Relaxed structures from a DFT study of an O vacancy near the interface of GeO2 on Ge(001)

They can include metastable forms and reference structures, such as a clean host or a free molecule. Learned potentials proposed many of the starting structures, and made any amorphous part.

A reaction's end (Ge124H8O62), relaxed in r2SCAN:
194
Lattice="11.3532 0 0 0 11.3532 0 0.4811 -0.3806 28.5721" pbc="T T T"
O 5.033 4.829 0.112
H 4.388 9.273 0.064
O 5.805 0.567 0.59
O 3.182 2.836 0.823
O 8.59 8.236 0.795
H 11.16 5.432 1.019
Ge 7.225 1.374 1.315
Ge 2.047 7.44 1.278
Ge 9.775 9.48 1.314
Ge 1.984 1.66 1.431
Ge 4.302 4.035 1.518
Ge 10.2 4.361 1.532
Ge 3.884 9.171 1.485
Ge 7.468 7.117 1.668
Ge 2.966 5.645 2.748
Ge 0.215 8.406 2.654
Ge 3.071 11.187 2.696
Ge 8.624 11.2 2.652
Ge 0.204 2.759 2.76
Ge 5.936 2.797 2.836
Ge 5.753 8.364 2.865
Ge 8.764 5.602 3.03
Ge 10.093 1.272 4.093
Ge 1.545 9.89 4.148
Ge 4.508 1.264 4.158
Ge 1.577 4.209 4.197
Ge 7.21 9.871 4.175
Ge 7.282 4.178 4.324
Ge 4.417 6.917 4.285
Ge 10.241 7.055 4.268
Ge 3.048 2.739 5.538
Ge 8.735 2.701 5.608
Ge 2.984 8.436 5.585
Ge 8.704 8.471 5.572
Ge 0.138 11.267 5.596
Ge 0.229 5.597 5.689
Ge 5.839 5.559 5.723
Ge 5.877 11.269 5.662
Ge 1.597 1.348 6.974
Ge 10.134 4.15 7.036
Ge 7.303 7.045 7.02
Ge 4.427 9.836 7.021
Ge 7.31 1.323 7.065
Ge 4.421 4.115 7.078
Ge 1.632 7.019 7.082
Ge 10.092 9.858 7.052
Ge 3.009 -0.073 8.402
Ge 8.707 5.598 8.415
Ge 5.871 8.441 8.449
Ge 8.706 -0.083 8.502
Ge 5.876 2.727 8.474
Ge 0.215 2.751 8.451
Ge 3.037 5.583 8.494
Ge 0.172 8.426 8.458
Ge 7.3 4.196 9.841
Ge 1.62 9.854 9.835
Ge 4.419 1.317 9.861
Ge 10.159 1.337 9.889
Ge 1.608 4.161 9.913
Ge 4.484 7.008 9.887
Ge 10.108 6.992 9.876
Ge 7.262 9.86 9.911
Ge 8.741 2.813 11.249
Ge 0.235 -0.105 11.281
Ge 5.801 -0.08 11.312
Ge 3.054 2.744 11.323
Ge 5.89 5.571 11.295
Ge 11.532 5.589 11.314
Ge 8.685 8.409 11.296
Ge 3.056 8.464 11.261
Ge 7.235 1.446 12.594
Ge 1.655 1.283 12.732
Ge 4.48 4.178 12.75
Ge 1.654 7.031 12.657
Ge 7.258 6.995 12.734
Ge 10.162 9.817 12.665
Ge 10.129 4.172 12.766
Ge 4.402 9.86 12.791
Ge 8.657 -0.022 13.853
Ge 0.248 2.702 14.11
Ge 3.053 5.632 14.109
Ge 0.268 8.405 14.115
Ge 5.911 2.789 14.2
Ge 8.698 5.628 14.171
Ge 5.799 8.383 14.162
Ge 3.023 -0.073 14.298
Ge 7.346 9.883 15.28
Ge 10.059 1.255 15.356
Ge 1.705 4.143 15.48
Ge 10.236 6.956 15.543
Ge 4.579 1.308 15.674
Ge 7.281 4.277 15.674
Ge 4.335 7.039 15.696
Ge 1.546 9.82 15.72
Ge 9.191 8.931 16.519
Ge 10.865 10.777 16.723
Ge 8.986 2.9 16.78
Ge 3.395 3.083 16.939
Ge 11.423 5.248 16.879
Ge 6.061 11.125 16.891
Ge 5.703 5.58 17.151
O 10.348 3.897 17.278
Ge 2.911 8.434 17.252
O 4.489 4.335 17.606
H 6.945 0.574 17.841
H 8.588 5.952 17.88
O 8.363 8.703 18.085
H 0.604 5.649 18.233
O 8.466 2.164 18.316
Ge 4.7 9.698 18.317
O 10.701 0.133 18.353
O 2.538 2.44 18.352
H 8.956 5.629 18.441
O 2.065 7.482 18.568
O 3.988 11.036 19.235
O 10.653 7.46 19.338
Ge 6.294 6.988 19.428
O 5.521 8.586 19.431
O 6.67 3.858 19.53
Ge 9.111 8.289 19.614
O 1.006 9.754 19.726
Ge 8.188 2.989 19.817
Ge 0.92 8.011 19.799
Ge 10.926 10.749 19.913
Ge 2.52 2.863 20.044
O 9.536 4.025 20.198
O 7.867 7.272 20.274
O 1.016 3.665 20.38
O 3.762 4.027 20.387
O 9.564 9.766 20.463
Ge 5.43 4.35 20.708
O 5.519 6.085 20.763
Ge 3.912 0.176 20.893
O 11.289 0.713 20.959
O 2.694 1.416 21.003
O 7.981 1.864 21.134
O 5.502 0.742 21.337
Ge 10.899 3.876 21.286
O 1.25 7.573 21.461
O 3.49 10.157 21.869
O 10.896 5.42 22.049
Ge 6.529 1.903 22.119
O 5.893 3.539 22.192
O 10.634 2.759 22.597
O 5.689 8.388 22.573
Ge 11.122 1.086 22.654
Ge 0.431 6.714 22.762
Ge 4.414 9.459 23.167
O 9.93 0.01 23.277
O 3.341 2.742 23.514
O 10.456 7.547 23.598
O 1.182 0.936 23.679
O 6.963 1.492 23.739
O 7.714 6.416 23.701
Ge 6.121 7.164 23.775
H 3.859 3.473 23.874
O 4.679 6.12 23.947
O 1.709 6.221 23.858
O 3.217 8.598 24.103
O 4.999 10.802 24.129
Ge 2.055 2.179 24.55
Ge 3.187 6.907 24.534
Ge 9.25 6.722 24.6
Ge 6.526 0.076 24.655
O 7.884 10.322 24.686
Ge 9.481 -0.297 24.944
O 1.005 3.532 24.874
O 10.055 5.243 25.093
O 6.018 8.215 25.186
O 10.501 9.781 25.539
H 9.459 0.936 25.821
O 2.799 1.463 25.961
Ge 11.248 4.3 25.967
O 8.746 7.638 26.021
O 6.37 0.682 26.291
O 3.084 6.679 26.267
Ge 7.103 8.021 26.529
O 1.72 10.148 26.507
O 10.387 2.999 26.781
O 11.799 7.709 26.902
Ge 11.527 9.429 26.883
Ge 2.652 0.142 27.077
O 0.862 5.091 27.204
O 6.412 6.618 27.299
Ge 1.738 6.617 27.416
O 6.917 9.466 27.501
O 4.189 10.776 27.511
Ge 5.931 10.939 27.569
O 8.148 4.37 27.653
Ge 9.375 3.229 28.209
Ge 6.973 5.419 28.448
O 10.806 9.916 28.407
O 1.777 0.693 28.489
O 8.608 1.661 28.51

A reaction's end (Ge124H8O62), relaxed in r2SCAN:
194
Lattice="11.3532 0 0 0 11.3532 0 0.4811 -0.3806 28.5721" pbc="T T T"
O 5.028 4.83 0.117
H 4.386 9.269 0.068
O 5.804 0.561 0.595
O 3.177 2.837 0.826
O 8.588 8.237 0.8
H 11.154 5.436 1.02
Ge 7.223 1.372 1.319
Ge 2.046 7.438 1.284
Ge 9.774 9.479 1.32
Ge 1.981 1.66 1.437
Ge 4.297 4.035 1.522
Ge 10.196 4.364 1.535
Ge 3.881 9.171 1.49
Ge 7.465 7.118 1.671
Ge 0.213 8.406 2.658
Ge 3.069 11.188 2.7
Ge 8.623 11.202 2.657
Ge 0.2 2.762 2.763
Ge 5.933 2.798 2.838
Ge 2.964 5.645 2.755
Ge 5.751 8.366 2.869
Ge 8.761 5.604 3.034
Ge 10.09 1.278 4.097
Ge 4.504 1.267 4.161
Ge 1.571 4.212 4.2
Ge 1.542 9.893 4.151
Ge 7.205 9.875 4.177
Ge 7.277 4.181 4.326
Ge 4.414 6.92 4.289
Ge 10.236 7.059 4.271
Ge 3.043 2.742 5.539
Ge 8.73 2.707 5.611
Ge 2.981 8.441 5.588
Ge 8.701 8.477 5.573
Ge 0.136 11.273 5.597
Ge 0.224 5.602 5.692
Ge 5.835 5.563 5.725
Ge 5.873 11.274 5.664
Ge 1.592 1.354 6.977
Ge 10.124 4.161 7.04
Ge 7.298 7.053 7.02
Ge 4.423 9.842 7.024
Ge 7.305 1.329 7.067
Ge 4.415 4.12 7.077
Ge 1.627 7.025 7.084
Ge 10.088 9.866 7.052
Ge 3.006 -0.067 8.404
Ge 0.207 2.761 8.448
Ge 8.699 5.612 8.421
Ge 8.701 -0.077 8.503
Ge 5.871 2.737 8.473
Ge 3.033 5.589 8.495
Ge 0.167 8.434 8.457
Ge 5.867 8.447 8.451
Ge 7.285 4.213 9.842
Ge 1.615 9.859 9.834
Ge 4.418 1.325 9.861
Ge 10.149 1.351 9.886
Ge 1.597 4.171 9.91
Ge 4.482 7.013 9.887
Ge 10.101 7.01 9.882
Ge 7.26 9.864 9.913
Ge 8.728 2.832 11.242
Ge 0.227 -0.094 11.27
Ge 5.803 -0.072 11.309
Ge 3.045 2.752 11.313
Ge 5.878 5.581 11.311
Ge 11.525 5.605 11.312
Ge 8.68 8.423 11.313
Ge 3.054 8.467 11.258
Ge 7.227 1.465 12.59
Ge 1.651 1.287 12.717
Ge 1.648 7.043 12.658
Ge 10.156 9.852 12.672
Ge 4.448 4.187 12.752
Ge 10.113 4.195 12.758
Ge 7.257 7.002 12.752
Ge 4.404 9.864 12.779
Ge 8.668 0.033 13.866
Ge 0.239 2.718 14.072
Ge 3.017 5.63 14.128
Ge 0.272 8.435 14.103
Ge 5.873 2.785 14.185
Ge 8.694 5.633 14.2
Ge 5.796 8.4 14.169
Ge 3.019 -0.078 14.277
Ge 7.363 9.922 15.268
Ge 10.088 1.308 15.376
Ge 1.646 4.131 15.491
Ge 10.249 7.009 15.543
Ge 4.554 1.293 15.662
Ge 7.237 4.245 15.66
Ge 4.329 7.024 15.694
Ge 1.567 9.829 15.717
H 7.318 7.067 16.251
Ge 9.252 9.025 16.496
Ge 10.918 10.835 16.734
Ge 8.958 2.933 16.787
Ge 6.057 -0.22 16.886
Ge 3.325 3.029 16.931
Ge 11.386 5.289 16.893
H 7.353 7.364 16.937
Ge 5.643 5.503 17.157
Ge 2.926 8.421 17.245
O 10.096 4.159 17.338
O 4.42 4.27 17.595
H 6.917 0.609 17.836
O 8.445 8.851 18.083
H 0.651 5.626 18.228
O 8.487 2.155 18.316
Ge 4.723 9.673 18.307
O 10.718 0.131 18.386
O 2.482 2.394 18.358
O 2.098 7.456 18.561
O 4.014 11 19.242
O 10.678 7.432 19.275
Ge 6.286 6.915 19.392
O 5.57 8.54 19.386
O 6.673 3.827 19.531
Ge 9.145 8.267 19.573
O 1.028 9.721 19.702
Ge 8.202 2.976 19.82
Ge 0.935 7.978 19.778
Ge 10.949 10.71 19.93
Ge 2.521 2.834 20.048
O 7.919 7.163 20.122
O 9.546 4 20.225
O 1.029 3.644 20.414
O 3.772 4 20.365
O 9.616 9.694 20.504
Ge 5.436 4.317 20.711
O 5.545 6.053 20.771
Ge 3.93 0.146 20.897
O 11.329 0.664 20.984
O 2.724 1.394 21.011
O 7.99 1.837 21.127
Ge 10.904 3.849 21.311
O 5.524 0.693 21.352
O 1.24 7.54 21.445
O 3.495 10.132 21.874
Ge 6.545 1.871 22.118
O 10.895 5.389 22.084
O 5.891 3.501 22.193
O 10.639 2.721 22.611
O 5.694 8.371 22.576
Ge 11.137 1.052 22.671
Ge 0.433 6.698 22.763
Ge 4.422 9.444 23.175
O 9.941 -0.023 23.287
O 3.343 2.733 23.523
O 10.462 7.537 23.601
O 1.194 0.916 23.703
O 6.982 1.47 23.74
O 7.721 6.407 23.702
Ge 6.126 7.149 23.78
H 3.866 3.46 23.885
O 1.715 6.214 23.859
O 4.684 6.105 23.953
O 3.225 8.585 24.112
O 5.005 10.789 24.135
Ge 3.192 6.893 24.54
Ge 2.06 2.171 24.562
Ge 9.255 6.713 24.604
Ge 6.533 0.061 24.661
O 7.887 10.303 24.698
O 1.004 3.522 24.879
Ge 9.485 -0.317 24.954
O 10.057 5.236 25.105
O 6.021 8.205 25.188
O 10.501 9.76 25.553
H 9.464 0.919 25.827
O 2.803 1.467 25.979
Ge 11.251 4.291 25.974
O 8.747 7.626 26.026
O 6.374 0.674 26.294
O 3.089 6.666 26.273
Ge 7.105 8.015 26.532
O 1.72 10.147 26.509
O 10.387 2.993 26.789
O 0.454 7.701 26.915
Ge 11.534 9.42 26.893
Ge 2.654 0.138 27.086
O 0.868 5.081 27.21
O 6.41 6.614 27.302
Ge 1.744 6.606 27.424
O 6.917 9.459 27.504
O 4.191 10.77 27.514
Ge 5.933 10.933 27.573
O 8.143 4.365 27.658
Ge 9.372 3.227 28.214
O 10.811 9.913 28.415
O 1.776 0.683 28.498
O 8.606 1.659 28.515
Ge 6.97 5.416 28.453

A reaction's end (Ge124H8O62), relaxed in r2SCAN:
194
Lattice="11.3532 0 0 0 11.3532 0 0.4811 -0.3806 28.5721" pbc="T T T"
O 4.965 4.845 0.088
H 4.322 9.268 0.062
O 5.918 0.359 0.522
O 3.131 2.822 0.814
O 8.55 8.263 0.771
H 11.104 5.427 0.996
Ge 7.218 1.318 1.274
Ge 2.037 7.429 1.303
Ge 9.749 9.482 1.301
Ge 1.933 1.659 1.454
Ge 4.26 4.026 1.492
Ge 10.142 4.366 1.526
Ge 3.839 9.181 1.491
Ge 7.394 7.132 1.565
Ge 0.173 8.386 2.639
Ge 3.014 11.181 2.709
Ge 8.607 11.191 2.66
Ge 5.889 2.75 2.777
Ge 0.147 2.767 2.76
Ge 2.936 5.625 2.755
Ge 5.712 8.357 2.841
Ge 8.67 5.613 2.973
Ge 4.46 1.255 4.147
Ge 10.054 1.27 4.098
Ge 1.489 9.87 4.143
Ge 1.525 4.205 4.197
Ge 10.161 7.044 4.234
Ge 7.166 9.859 4.162
Ge 7.222 4.152 4.27
Ge 4.383 6.909 4.274
Ge 2.993 2.725 5.531
Ge 8.671 2.697 5.588
Ge 2.934 8.42 5.573
Ge 8.648 8.458 5.565
Ge 5.824 11.255 5.649
Ge 11.442 11.252 5.591
Ge 5.792 5.527 5.692
Ge 0.153 5.592 5.669
Ge 1.541 1.331 6.968
Ge 7.25 1.316 7.05
Ge 10.061 4.144 7.023
Ge 7.242 7.014 6.999
Ge 4.368 9.825 7.012
Ge 10.036 9.849 7.043
Ge 4.367 4.104 7.061
Ge 1.565 7.01 7.063
Ge 2.945 -0.091 8.402
Ge 11.494 2.735 8.428
Ge 8.637 5.584 8.418
Ge 5.806 8.409 8.426
Ge 8.641 -0.093 8.486
Ge 5.813 2.715 8.466
Ge 2.972 5.567 8.47
Ge 11.467 8.418 8.452
Ge 7.222 4.183 9.85
Ge 1.553 9.842 9.845
Ge 4.355 1.304 9.853
Ge 10.084 1.331 9.879
Ge 1.537 4.144 9.877
Ge 4.406 6.996 9.875
Ge 10.042 6.986 9.867
Ge 7.203 9.824 9.876
Ge 5.734 -0.135 11.268
Ge 11.506 -0.109 11.277
Ge 2.963 2.729 11.299
Ge 8.662 2.793 11.257
Ge 5.8 5.566 11.299
Ge 11.471 5.573 11.28
Ge 2.98 8.437 11.274
Ge 8.628 8.407 11.296
Ge 7.152 1.37 12.556
Ge 1.576 1.27 12.728
Ge 4.349 4.178 12.732
Ge 10.079 4.174 12.738
Ge 1.55 7.011 12.664
Ge 7.196 6.991 12.722
Ge 10.09 9.828 12.688
Ge 4.347 9.836 12.783
Ge 8.581 -0.029 13.903
Ge 5.763 2.699 14.076
Ge 11.529 2.703 14.106
Ge 2.92 5.623 14.144
Ge 8.656 5.626 14.134
Ge 11.546 8.408 14.137
Ge 5.752 8.379 14.174
Ge 2.936 -0.118 14.276
Ge 10.013 1.261 15.386
Ge 7.191 4.139 15.413
Ge 7.276 9.879 15.354
Ge 4.433 1.294 15.638
Ge 1.562 4.135 15.556
Ge 10.128 7.013 15.571
Ge 4.27 7.027 15.68
Ge 1.532 9.771 15.761
Ge 8.832 2.917 16.731
Ge 9.114 8.967 16.656
Ge 5.67 5.393 16.802
Ge 10.873 10.805 16.755
Ge 5.958 -0.156 16.873
Ge 11.256 5.302 16.913
Ge 3.288 3.057 16.974
O 9.889 4.227 17.236
Ge 2.94 8.411 17.383
O 4.548 4.188 17.481
H 6.848 0.707 17.768
H 6.401 5.998 17.998
O 8.299 8.688 18.23
O 10.944 0.318 18.328
O 8.303 2.301 18.315
H 0.416 5.624 18.299
Ge 4.64 9.929 18.473
O 2.579 2.702 18.563
O 1.998 7.407 18.603
O 3.814 -0.033 19.229
O 10.535 7.546 19.521
H 5.45 6.913 19.585
O 1.078 9.714 19.623
Ge 8.456 3.12 19.843
Ge 0.868 7.994 19.833
Ge 9.098 8.556 19.777
O 7.12 4.286 19.879
O 5.627 9.409 19.853
Ge 11.159 10.893 19.869
O 10.065 3.766 20.023
Ge 2.918 3.207 20.202
O 4.226 4.387 20.354
O 9.684 10.092 20.395
Ge 6.111 7.85 20.581
O 1.489 4.015 20.794
O 7.866 7.902 20.812
Ge 4.09 0.341 20.908
O 0.406 0.716 20.98
O 8.225 1.938 21.113
Ge 5.824 4.476 21.056
O 3.207 1.81 21.208
O 5.788 0.595 21.279
Ge 11.194 3.881 21.354
O 1.227 7.585 21.497
O 6.087 6.068 21.75
O 3.535 10.345 21.878
Ge 6.785 1.775 22.083
O 10.851 5.4 22.104
O 6.009 3.318 22.331
O 5.579 8.299 22.325
O 10.85 2.709 22.595
Ge 11.412 1.061 22.66
Ge 0.383 6.724 22.789
Ge 4.44 9.49 23.095
O 10.232 -0.075 23.217
Ge 6.109 6.76 23.484
O 10.384 7.54 23.582
O 1.466 0.967 23.692
O 7.262 1.318 23.678
O 3.535 2.92 23.768
O 7.758 6.126 23.769
O 4.544 5.983 23.935
O 1.643 6.281 23.927
O 3.261 8.584 23.982
H 3.911 3.725 24.147
O 5.184 10.702 24.089
Ge 3.168 6.921 24.533
Ge 6.72 -0.037 24.616
Ge 2.193 2.249 24.64
Ge 9.242 6.639 24.6
O 8.069 10.207 24.61
O 6.069 8.029 24.773
O 1.018 3.504 24.897
Ge 9.657 10.972 24.851
O 10.157 5.252 25.146
O 10.615 9.686 25.511
H 9.604 0.869 25.707
Ge 11.309 4.286 26.019
O 8.691 7.587 25.978
O 2.822 1.501 26.084
O 6.483 0.589 26.232
O 3.091 6.813 26.278
Ge 6.981 7.882 26.255
O 1.759 10.109 26.553
O 10.415 3.001 26.82
Ge 11.557 9.398 26.926
O 6.304 6.476 27.046
O 11.787 7.678 27.041
Ge 2.646 0.134 27.128
O 0.982 5.055 27.224
O 6.696 9.288 27.25
Ge 1.781 6.616 27.458
O 4.204 10.818 27.526
Ge 5.943 10.858 27.484
O 8.09 4.323 27.622
Ge 9.339 3.219 28.202
Ge 6.897 5.424 28.32
O 10.765 9.939 28.396
O 1.734 0.632 28.534
O 8.595 1.638 28.485

A reaction's end (Ge124H6O62), relaxed in r2SCAN:
192
Lattice="11.3532 0 0 0 11.3532 0 0.4811 -0.3806 28.5721" pbc="T T T"
O 5.03 4.837 0.12
H 4.387 9.276 0.071
O 5.804 0.571 0.599
O 3.179 2.844 0.83
O 8.588 8.243 0.804
H 11.158 5.438 1.023
Ge 7.224 1.379 1.323
Ge 2.046 7.444 1.287
Ge 9.774 9.485 1.323
Ge 1.983 1.666 1.438
Ge 4.3 4.042 1.525
Ge 10.199 4.367 1.538
Ge 3.882 9.176 1.493
Ge 7.467 7.123 1.676
Ge 0.215 8.411 2.662
Ge 3.071 11.193 2.702
Ge 8.624 11.207 2.66
Ge 0.203 2.765 2.767
Ge 5.936 2.804 2.843
Ge 2.965 5.651 2.758
Ge 5.753 8.37 2.873
Ge 8.764 5.608 3.037
Ge 10.093 1.28 4.101
Ge 4.507 1.271 4.164
Ge 1.576 4.215 4.204
Ge 1.545 9.896 4.155
Ge 7.209 9.878 4.182
Ge 7.281 4.185 4.331
Ge 4.417 6.923 4.293
Ge 10.241 7.062 4.275
Ge 3.047 2.745 5.544
Ge 8.734 2.709 5.615
Ge 2.984 8.444 5.592
Ge 8.704 8.479 5.578
Ge 0.139 11.275 5.602
Ge 5.877 -0.077 5.668
Ge 0.228 5.604 5.696
Ge 5.839 5.566 5.73
Ge 1.597 1.356 6.981
Ge 10.131 4.161 7.044
Ge 7.302 7.053 7.026
Ge 4.427 9.845 7.028
Ge 7.31 1.33 7.071
Ge 4.421 4.122 7.083
Ge 1.632 7.027 7.088
Ge 10.093 9.866 7.057
Ge 3.009 -0.065 8.409
Ge 8.705 5.61 8.426
Ge 8.706 -0.076 8.507
Ge 5.877 2.736 8.48
Ge 0.213 2.76 8.454
Ge 3.037 5.591 8.5
Ge 0.172 8.434 8.463
Ge 5.871 8.449 8.456
Ge 7.295 4.208 9.849
Ge 1.619 9.861 9.84
Ge 4.421 1.325 9.867
Ge 10.158 1.347 9.891
Ge 1.605 4.17 9.916
Ge 4.485 7.017 9.892
Ge 10.108 7.006 9.886
Ge 7.263 9.867 9.918
Ge 0.233 -0.095 11.281
Ge 5.803 -0.073 11.318
Ge 3.051 2.752 11.323
Ge 8.739 2.824 11.251
Ge 5.884 5.581 11.307
Ge 11.532 5.599 11.319
Ge 8.687 8.424 11.31
Ge 3.057 8.472 11.266
Ge 7.235 1.458 12.598
Ge 1.658 1.286 12.731
Ge 1.652 7.043 12.663
Ge 7.263 7.004 12.742
Ge 10.16 9.845 12.678
Ge 4.462 4.19 12.755
Ge 10.126 4.183 12.766
Ge 4.402 9.867 12.794
Ge 8.664 0.013 13.878
Ge 0.25 2.71 14.099
Ge 3.033 5.638 14.127
Ge 0.272 8.429 14.113
Ge 5.894 2.797 14.19
Ge 8.701 5.634 14.181
Ge 5.803 8.393 14.165
Ge 3.022 -0.069 14.303
Ge 7.344 9.904 15.281
Ge 10.081 1.287 15.386
Ge 1.673 4.143 15.498
Ge 10.242 6.982 15.535
Ge 4.572 1.318 15.674
Ge 7.269 4.269 15.659
Ge 4.342 7.042 15.696
Ge 1.554 9.825 15.733
Ge 9.19 8.946 16.506
Ge 10.869 10.784 16.734
Ge 8.97 2.932 16.795
Ge 6.059 -0.21 16.893
Ge 3.388 3.092 16.94
Ge 11.398 5.284 16.893
Ge 5.713 5.575 17.137
Ge 2.931 8.433 17.258
O 10.148 4.117 17.352
O 4.487 4.341 17.605
H 6.947 0.599 17.836
O 8.38 8.691 18.075
H 0.659 5.653 18.221
O 8.478 2.166 18.323
Ge 4.725 9.693 18.319
O 10.685 0.111 18.374
O 2.537 2.437 18.352
O 2.106 7.47 18.578
O 10.684 7.424 19.296
O 4.006 11.018 19.25
Ge 6.311 6.955 19.386
O 5.579 8.572 19.401
O 6.667 3.848 19.524
Ge 9.138 8.235 19.585
O 1.013 9.73 19.714
Ge 8.192 2.994 19.824
Ge 0.938 7.986 19.792
Ge 10.925 10.71 19.924
Ge 2.517 2.855 20.047
O 9.53 4.026 20.229
O 7.911 7.167 20.195
O 1.009 3.65 20.379
O 3.758 4.019 20.393
O 9.58 9.698 20.47
Ge 5.428 4.347 20.698
O 5.514 6.082 20.728
Ge 3.914 0.169 20.903
O 11.294 0.671 20.972
O 2.692 1.405 21.001
O 7.975 1.86 21.134
Ge 10.899 3.865 21.3
O 5.5 0.738 21.358
O 1.247 7.557 21.459
O 3.49 10.152 21.881
Ge 6.529 1.908 22.124
O 10.906 5.4 22.081
O 5.892 3.544 22.189
O 10.643 2.736 22.601
O 5.691 8.386 22.582
Ge 11.128 1.063 22.661
Ge 0.436 6.708 22.771
Ge 4.418 9.46 23.179
O 9.93 -0.005 23.287
O 3.336 2.738 23.516
O 10.462 7.545 23.605
O 1.186 0.922 23.691
O 6.962 1.501 23.747
O 7.718 6.421 23.709
Ge 6.125 7.166 23.787
H 3.847 3.476 23.872
O 1.715 6.223 23.87
O 4.684 6.12 23.958
O 3.222 8.599 24.116
O 5.001 10.804 24.14
Ge 3.192 6.908 24.546
Ge 2.053 2.175 24.555
Ge 9.254 6.724 24.608
Ge 6.526 0.085 24.664
O 7.881 10.328 24.7
O 0.999 3.526 24.877
Ge 9.482 -0.298 24.956
O 10.055 5.245 25.106
O 6.02 8.219 25.196
O 10.498 9.778 25.553
H 9.467 0.938 25.828
O 2.797 1.467 25.97
Ge 11.25 4.299 25.974
O 8.747 7.64 26.029
O 6.369 0.691 26.3
O 3.089 6.682 26.28
Ge 7.105 8.027 26.538
O 1.719 10.15 26.516
O 10.387 3.001 26.791
O 11.801 7.709 26.914
Ge 11.528 9.429 26.894
Ge 2.652 0.145 27.085
O 0.869 5.089 27.208
O 6.413 6.625 27.308
Ge 1.74 6.617 27.425
O 6.917 9.472 27.509
O 4.189 10.781 27.519
Ge 5.931 10.945 27.576
O 8.145 4.373 27.661
Ge 9.373 3.234 28.217
O 10.807 9.92 28.416
O 1.776 0.697 28.497
O 8.607 1.666 28.518
Ge 6.972 5.424 28.457
